Relaxed surfaces of Co2Pd2ScSn2Li (P4mm)

Miller indices refer to the conventional cell with roughly a = 4.4 Å, c = 6.3 Å. A slab's termination, or an adsorbate's site, needn't be the most stable one. Unless it was free, the lattice is the bulk crystal's, which may come from another functional.

A (100) slab (6 Co, 3 Li, 6 Pd, 3 Sc and 6 Sn atoms, net moment 6.9 μB), relaxed in r2SCAN with the first 8 atoms held:
24
Lattice="4.447 0 0 0 6.2625 0 0 0 26.0176" pbc="T T F"
Sc 0 1.54 11.897
Pd 2.224 3.186 11.897
Sn 0 4.841 11.897
Co 2.224 6.26 11.897
Sn 2.224 1.419 14.121
Pd 0 3.186 14.121
Li 2.224 4.745 14.121
Co 0 6.26 14.121
Sn 0 4.804 7.337
Sc 0 1.526 7.395
Pd 2.224 3.255 7.646
Co 2.224 6.127 7.634
Co 0 0.005 9.617
Pd 0 3.174 9.638
Sn 2.224 1.424 9.675
Li 2.224 4.744 9.779
Sc 0 1.558 16.322
Pd 2.224 3.196 16.345
Co 2.224 0.031 16.397
Sn 0 4.846 16.37
Co 0 0.151 18.438
Pd 0 3.082 18.45
Sn 2.224 1.499 18.62
Li 2.224 4.72 18.599

A (001) slab (4 Co, 2 Li, 4 Pd, 2 Sc and 4 Sn atoms, net moment 5 μB), relaxed in r2SCAN with the first 8 atoms held:
16
Lattice="4.447 0 0 0 4.447 0 0 0 25.8658" pbc="T T F"
Sn 2.224 2.224 10.386
Sc 0 0 10.508
Pd 2.224 0 12.153
Pd 0 2.224 12.153
Li 2.224 2.224 13.712
Sn 0 0 13.808
Co 2.224 0 15.227
Co 0 2.224 15.227
Li 2.224 2.224 7.337
Sn 0 0 7.529
Co 2.224 0 8.948
Co 0 2.224 8.948
Sn 2.224 2.224 16.681
Sc 0 0 16.795
Pd 2.224 0 18.279
Pd 0 2.224 18.279

A (112) slab (10 Co, 5 Li, 10 Pd, 5 Sc and 10 Sn atoms, net moment 12.5 μB), relaxed in r2SCAN with the first 8 atoms held:
40
Lattice="6.2891 0 0 0 8.8753 0 0 0 23.9808" pbc="T T F"
Sn 0 3.192 11.888
Co 1.572 1.075 11.99
Co 4.717 1.075 11.99
Sc 3.145 3.277 11.974
Pd 1.572 5.553 12.03
Pd 4.717 5.553 12.03
Li 3.145 7.767 12.026
Sn 0 7.834 12.093
Sn 0 7.672 7.32
Li 3.145 3.289 7.5
Sc 3.145 7.779 7.488
Sn 0 3.413 7.582
Co 1.521 5.612 7.639
Co 4.768 5.612 7.639
Pd 1.409 1.082 7.829
Pd 4.88 1.082 7.829
Sn 3.145 5.407 9.644
Co 1.563 3.292 9.743
Co 4.726 3.292 9.743
Sc 0 5.506 9.75
Pd 1.58 7.755 9.78
Pd 4.709 7.755 9.78
Li 0 1.085 9.948
Sn 3.145 1.179 9.865
Sn 3.145 0.986 14.119
Li 0 5.578 14.069
Sc 0 1.066 14.184
Sn 3.145 5.63 14.25
Pd 1.543 3.369 14.286
Pd 4.746 3.369 14.286
Co 1.556 7.712 14.304
Co 4.733 7.712 14.304
Co 1.441 5.436 16.174
Co 4.848 5.436 16.174
Pd 1.528 1.05 16.335
Pd 4.761 1.05 16.335
Sn 0 7.632 16.442
Sc 3.145 7.633 16.48
Li 3.145 3.29 16.586
Sn 0 3.323 16.683

A (113) slab (12 Co, 6 Li, 12 Pd, 6 Sc and 12 Sn atoms, net moment 15.2 μB), relaxed in r2SCAN with the first 20 atoms held:
48
Lattice="6.2891 0 0 3.1445 11.323 0 0 0 24.9055" pbc="T T F"
Pd 1.572 3.916 10.499
Pd 4.717 3.916 10.499
Li 3.145 6.088 10.928
Sn 6.289 6.141 11.008
Co 4.717 8.236 11.321
Co 7.861 8.236 11.321
Sn 6.289 10.332 11.635
Sc 3.145 10.399 11.736
Pd 1.572 1.296 12.238
Pd 4.717 1.296 12.238
Sn 3.145 3.521 12.747
Li 6.289 3.468 12.667
Co 1.572 5.616 13.06
Co 4.717 5.616 13.06
Sn 3.145 7.712 13.375
Sc 6.289 7.779 13.476
Pd 4.717 9.999 13.977
Pd 7.861 9.999 13.977
Li 3.145 0.848 14.407
Sn 6.289 0.901 14.486
Li 6.289 0.048 7.413
Sn 3.145 0.097 7.522
Co 1.641 2.216 7.997
Co 4.648 2.216 7.997
Sn 3.145 4.296 8.061
Sc 6.289 4.353 8.229
Pd 4.58 6.439 8.948
Pd 7.998 6.439 8.948
Li 6.289 8.669 9.032
Sn 3.145 8.756 9.202
Co 4.71 10.857 9.567
Co 7.868 10.857 9.567
Sn 6.289 1.645 9.908
Sc 3.145 1.719 10.038
Co 1.609 2.928 14.893
Co 4.68 2.928 14.893
Sn 6.289 5.066 15.081
Sc 3.145 5.155 15.226
Pd 4.764 7.354 15.622
Pd 7.814 7.354 15.622
Li 3.145 9.465 16.278
Sn 6.289 9.523 16.338
Co 1.682 0.352 16.359
Co 4.607 0.352 16.359
Sc 6.289 2.443 17.04
Sn 3.145 2.465 17.043
Pd 1.539 4.663 17.263
Pd 4.75 4.663 17.263
